Relaxed structures from a DFT study of interstitial H next to interstitial O in InGaZnO4 (P2/m)

They can include metastable forms and reference structures, such as a clean host or a free molecule. Learned potentials proposed many of the starting structures, and made any amorphous part.

A periodic cell (Ga24HIn24O97Zn24, net moment 1 μB), relaxed in HSE06:
170
Lattice="-6.6269 -7.6318 8.5523 -6.6422 7.5823 -8.6074 -3.3892 -9.5682 -8.6349" pbc="T T T"
O -9.95 -1.938 -14.953
Ga -8.345 -2.913 -14.737
O -13.28 -5.829 -12.872
O -6.769 -5.824 -12.838
O -8.346 -2.923 -12.8
O -9.977 -0.079 -12.751
O -10.005 -5.782 -12.712
O -11.63 -2.906 -12.689
O -8.325 2.812 -12.635
In -11.648 -4.835 -11.7
In -8.387 -4.835 -11.689
In -9.989 -1.975 -11.665
In -6.673 -1.973 -11.65
In -8.327 0.884 -11.64
O -11.692 -6.76 -10.702
O -6.75 -3.91 -10.693
O -8.34 -1.039 -10.65
O -8.382 -6.749 -10.576
O -10.011 -3.876 -10.56
Zn -5.069 -6.759 -8.733
Zn -11.693 -6.729 -8.719
Zn -6.712 -3.903 -8.715
Zn -8.335 -1.025 -8.671
Zn -9.979 1.834 -8.66
Ga -13.36 -9.607 -8.65
Ga -6.711 -9.582 -8.605
Ga -8.37 -6.733 -8.634
Ga -10.035 -3.886 -8.617
Ga -11.649 -1.03 -8.604
Ga -5.091 -0.991 -8.642
Ga -6.684 1.857 -8.591
Ga -8.31 4.716 -8.578
O -13.408 -7.728 -8.466
O -6.77 -7.706 -8.439
O -8.429 -4.857 -8.428
O -10.048 -2.006 -8.399
O -6.705 3.731 -8.382
O -9.976 -7.664 -8.303
O -11.642 -4.794 -8.326
O -6.627 -1.972 -8.313
O -8.267 0.914 -8.291
O -5.137 -4.907 -8.069
O -13.38 -9.613 -6.494
O -6.701 -9.586 -6.519
O -15.031 -6.785 -6.458
O -8.369 -6.733 -6.484
O -10.055 -3.9 -6.461
O -4.989 -1.073 -6.524
O -11.696 -1.045 -6.458
O -8.332 4.711 -6.456
O -11.626 -6.684 -6.393
O -3.452 -3.856 -6.368
O -13.271 -3.841 -6.351
O -6.685 1.827 -6.437
O -9.901 1.877 -6.363
O -9.947 -9.525 -6.25
O -8.236 -0.975 -6.343
O -4.93 4.779 -6.325
Ga -8.307 -10.511 -6.232
Ga -9.992 -7.622 -6.23
O -4.961 -6.726 -6.203
Ga -11.658 -4.809 -6.161
O -6.658 -3.807 -6.244
Zn -11.682 -10.545 -6.144
Zn -5.018 -10.51 -6.055
Zn -13.323 -7.687 -6.077
Ga -3.347 -7.654 -6.083
Zn -9.974 -1.961 -6.077
Ga -6.631 -1.946 -6.124
Ga -8.289 0.908 -6.142
Zn -4.987 0.889 -6.064
Zn -6.633 3.774 -6.062
Zn -6.688 -7.674 -6.04
Zn -8.358 -4.808 -6.05
Ga -5.094 -4.847 -6.04
Zn -3.327 -1.916 -5.898
O -8.225 -10.485 -4.316
O -9.989 -7.542 -4.276
O -11.658 -4.811 -4.217
O -13.312 -1.949 -4.216
O -6.627 -1.916 -4.184
O -8.308 0.908 -4.203
O -9.993 -13.333 -4.102
O -11.645 -10.561 -4.132
O -13.273 -7.681 -4.093
O -6.662 -7.638 -4.054
O -8.307 -4.778 -4.061
O -5.01 -4.79 -4.134
O -9.953 -1.933 -4.093
O -11.596 0.931 -4.084
O -4.974 0.899 -4.081
O -3.306 -1.923 -3.984
In -9.956 -9.471 -3.478
In -8.247 -12.443 -3.257
In -11.772 -12.508 -3.235
In -6.663 -9.553 -3.057
In -11.652 -6.704 -3.079
In -5.004 -6.707 -3.054
In -13.297 -3.862 -3.102
In -9.988 -3.846 -3.088
In -6.664 -3.829 -3.06
In -11.626 -0.992 -3.092
In -8.31 -0.989 -3.091
In -9.945 1.856 -3.064
In -6.645 1.869 -3.089
In -3.35 1.851 -3.061
In -8.315 -6.674 -3.048
In -3.339 -3.843 -2.989
In -4.997 -0.983 -3.018
In -1.662 -0.958 -2.986
O -11.733 -14.399 -2.159
O -6.67 -11.5 -2.117
O -9.473 -11.075 -2.128
O -8.387 -8.599 -2.103
O -10.014 -5.756 -2.075
O -11.658 -2.907 -2.095
O -6.678 -0.034 -2.066
O -8.343 -14.296 -2.015
O -11.599 -8.645 -2.016
O -13.3 -5.768 -1.976
O -3.364 -5.765 -2.032
O -5.026 -2.894 -2.029
O -9.95 -0.045 -1.956
O -5.004 -8.604 -1.936
O -6.649 -5.729 -1.933
O -8.312 -2.877 -1.95
O -1.663 -2.876 -1.909
O -3.341 -0.025 -1.911
O -10.547 -11.814 -1.568
H -9.816 -9.833 -0.971
Ga -8.369 -14.351 -0.074
Zn -6.714 -11.484 -0.14
Zn -8.198 -8.534 -0.119
Zn -9.984 -5.754 -0.098
Zn -11.63 -2.891 -0.112
Zn -4.991 -2.879 -0.055
Zn -6.653 -0.017 -0.109
O -10.033 -9.7 -0.021
Ga -6.653 -5.732 0.001
Ga -8.32 -2.893 -0.017
O -11.703 -6.764 0.148
O -9.977 -15.236 0.247
O -8.417 -12.484 0.222
O -5.063 -6.73 0.21
O -6.71 -3.856 0.218
O -8.348 -1.01 0.222
O -1.707 -0.987 0.185
Ga -10.105 -11.693 0.281
O -6.603 -9.554 0.273
O -8.26 -6.645 0.287
O -9.92 -3.813 0.289
O -3.277 -3.795 0.316
O -11.564 -0.961 0.282
O -4.954 -0.927 0.339
O -8.283 -8.591 2.177
O -6.694 -5.766 2.164
O -9.912 -5.735 2.213
O -8.352 -2.922 2.169
O -4.902 -2.843 2.279
Ga -9.961 -3.847 2.404
Ga -3.281 -3.82 2.429
Ga -6.651 -9.549 2.457
Ga -8.295 -6.692 2.45
Zn -4.982 -6.686 2.541
Zn -6.633 -3.824 2.527
Zn -8.305 -12.448 2.563
O -8.304 -6.717 4.379
In -6.629 -5.713 5.517
O -6.643 -7.624 6.524
Zn -6.623 -7.615 8.518

A periodic cell (Ga24HIn24O97Zn24, charge -1), relaxed in HSE06:
170
Lattice="-6.6269 -7.6318 8.5523 -6.6422 7.5823 -8.6074 -3.3892 -9.5682 -8.6349" pbc="T T T"
O -10.017 -1.969 -14.98
Ga -8.367 -2.908 -14.753
O -13.307 -5.786 -12.814
O -6.712 -5.737 -12.835
O -8.381 -2.906 -12.804
O -10.01 -5.779 -12.669
O -11.643 -2.929 -12.651
O -10.016 -0.088 -12.725
O -8.325 2.81 -12.649
In -8.355 -4.818 -11.7
In -6.686 -1.959 -11.67
In -11.672 -4.847 -11.629
In -10.003 -1.996 -11.618
In -8.335 0.889 -11.607
O -11.687 -6.774 -10.669
O -6.717 -3.862 -10.68
O -8.306 -6.702 -10.615
O -8.358 -1.035 -10.637
O -9.993 -3.889 -10.529
Ga -8.329 -6.762 -8.667
Zn -5.06 -6.721 -8.703
Zn -6.698 -3.878 -8.695
Zn -8.341 -1.021 -8.653
Zn -11.6 -6.802 -8.644
Ga -10.034 -3.908 -8.574
Ga -5.03 -1.005 -8.577
Ga -6.68 1.856 -8.583
O -9.862 -7.74 -8.545
O -13.389 -7.755 -8.433
O -6.739 -7.746 -8.449
O -8.401 -4.882 -8.41
O -10.065 -2.004 -8.397
O -6.715 3.736 -8.408
O -11.639 -4.83 -8.335
O -4.99 -4.786 -8.28
O -6.627 -1.941 -8.282
O -8.277 0.926 -8.298
O -15.299 -6.954 -6.69
O -13.373 -9.656 -6.47
O -11.323 -6.821 -6.529
O -8.328 -6.793 -6.478
O -10.066 -3.921 -6.473
O -13.197 -3.567 -6.518
O -11.664 -0.937 -6.47
O -9.898 -9.598 -6.368
O -6.73 -9.631 -6.447
O -4.991 -6.72 -6.374
O -3.424 -3.87 -6.421
O -5.058 -1.012 -6.436
O -6.704 1.846 -6.444
O -8.334 4.682 -6.437
O -6.627 -3.843 -6.336
O -8.266 -0.97 -6.342
O -9.896 1.896 -6.324
O -4.943 4.778 -6.315
Zn -13.309 -7.719 -6.211
Ga -11.72 -4.877 -6.229
Ga -5.013 -4.819 -6.151
Ga -6.654 -1.958 -6.152
Ga -8.307 -10.565 -6.14
Zn -11.649 -10.538 -6.104
Ga -9.863 -7.747 -6.088
Zn -8.361 -4.847 -6.094
Zn -10.011 -1.978 -6.098
Zn -3.332 -1.926 -6.069
Ga -8.293 0.91 -6.119
Zn -5.054 -10.56 -6.026
Zn -6.672 -7.711 -6.045
Ga -3.465 -7.723 -5.98
Zn -4.998 0.928 -6.047
Zn -6.641 3.772 -6.009
O -13.344 -5.819 -5.87
H -13.373 -5.825 -4.918
O -8.328 -10.535 -4.193
O -9.964 -7.699 -4.175
O -11.624 -4.82 -4.202
O -5.015 -4.833 -4.207
O -6.659 -1.963 -4.217
O -13.286 -1.939 -4.216
O -8.295 0.912 -4.187
O -9.974 -13.396 -4.064
O -11.624 -10.517 -4.114
O -13.287 -7.701 -4.079
O -6.64 -7.664 -4.056
O -8.308 -4.814 -4.101
O -9.957 -1.94 -4.11
O -3.312 -1.916 -4.085
O -4.977 0.942 -4.068
O -11.61 0.952 -4.033
In -11.667 -12.435 -3.141
In -8.326 -12.428 -3.079
In -9.987 -9.594 -3.071
In -11.631 -6.737 -3.078
In -8.321 -6.712 -3.069
In -13.293 -3.85 -3.101
In -9.986 -3.865 -3.117
In -6.666 -3.854 -3.104
In -3.34 -3.84 -3.092
In -11.619 -0.997 -3.101
In -8.31 -1.003 -3.105
In -4.986 -0.99 -3.097
In -1.677 -0.959 -3.071
In -9.933 1.871 -3.059
In -3.317 1.898 -3.101
In -6.669 -9.567 -3.022
In -5.021 -6.693 -3.021
In -6.622 1.871 -2.995
O -11.764 -14.312 -2.152
O -8.366 -8.621 -2.081
O -10 -5.773 -2.083
O -3.367 -5.742 -2.052
O -11.644 -2.916 -2.095
O -5.013 -2.915 -2.101
O -6.66 -0.099 -2.102
O -8.261 -14.288 -1.984
O -10.006 -11.483 -1.969
O -6.701 -11.472 -2.043
O -11.639 -8.636 -1.961
O -13.289 -5.772 -1.977
O -6.674 -5.735 -1.957
O -8.318 -2.905 -1.978
O -9.948 -0.059 -1.964
O -3.332 -0.024 -1.966
O -4.976 -8.586 -1.95
O -1.682 -2.872 -1.945
O -10.015 -15.301 -0.229
Zn -8.348 -8.559 -0.099
Zn -9.987 -5.736 -0.104
Zn -3.333 -5.723 -0.065
Zn -11.633 -2.895 -0.114
Zn -4.977 -2.903 -0.113
Zn -6.601 -0.081 -0.108
Ga -8.413 -14.382 -0.021
Ga -10.011 -11.495 -0.035
Zn -6.684 -11.385 -0.025
Ga -5.009 -8.556 -0.007
Ga -6.672 -5.73 -0.003
Ga -8.31 -2.895 -0.033
Ga -1.685 -2.882 -0.005
Ga -9.962 -0.052 -0.03
Ga -3.328 -0.043 -0.027
O -8.409 -12.461 0.187
O -10.041 -9.605 0.185
O -6.627 -9.397 0.161
O -11.693 -6.749 0.169
O -5.052 -6.675 0.154
O -6.701 -3.851 0.165
O -8.346 -1.021 0.188
O -1.733 -1.015 0.195
O -8.282 -6.624 0.283
O -9.918 -3.799 0.294
O -3.278 -3.797 0.316
O -11.565 -0.964 0.296
O -4.899 -0.989 0.3
O -6.685 -5.737 2.132
O -8.318 -2.91 2.149
O -8.266 -8.498 2.243
O -9.913 -5.691 2.254
O -4.903 -2.865 2.298
Zn -8.333 -12.414 2.395
Ga -9.94 -3.804 2.427
Ga -6.631 -9.401 2.465
Ga -8.292 -6.633 2.473
Ga -3.284 -3.812 2.496
Zn -4.984 -6.617 2.603
Zn -6.627 -3.824 2.596
O -8.277 -6.664 4.403
In -6.614 -5.714 5.722
O -6.659 -7.72 6.496
Zn -6.648 -7.659 8.496
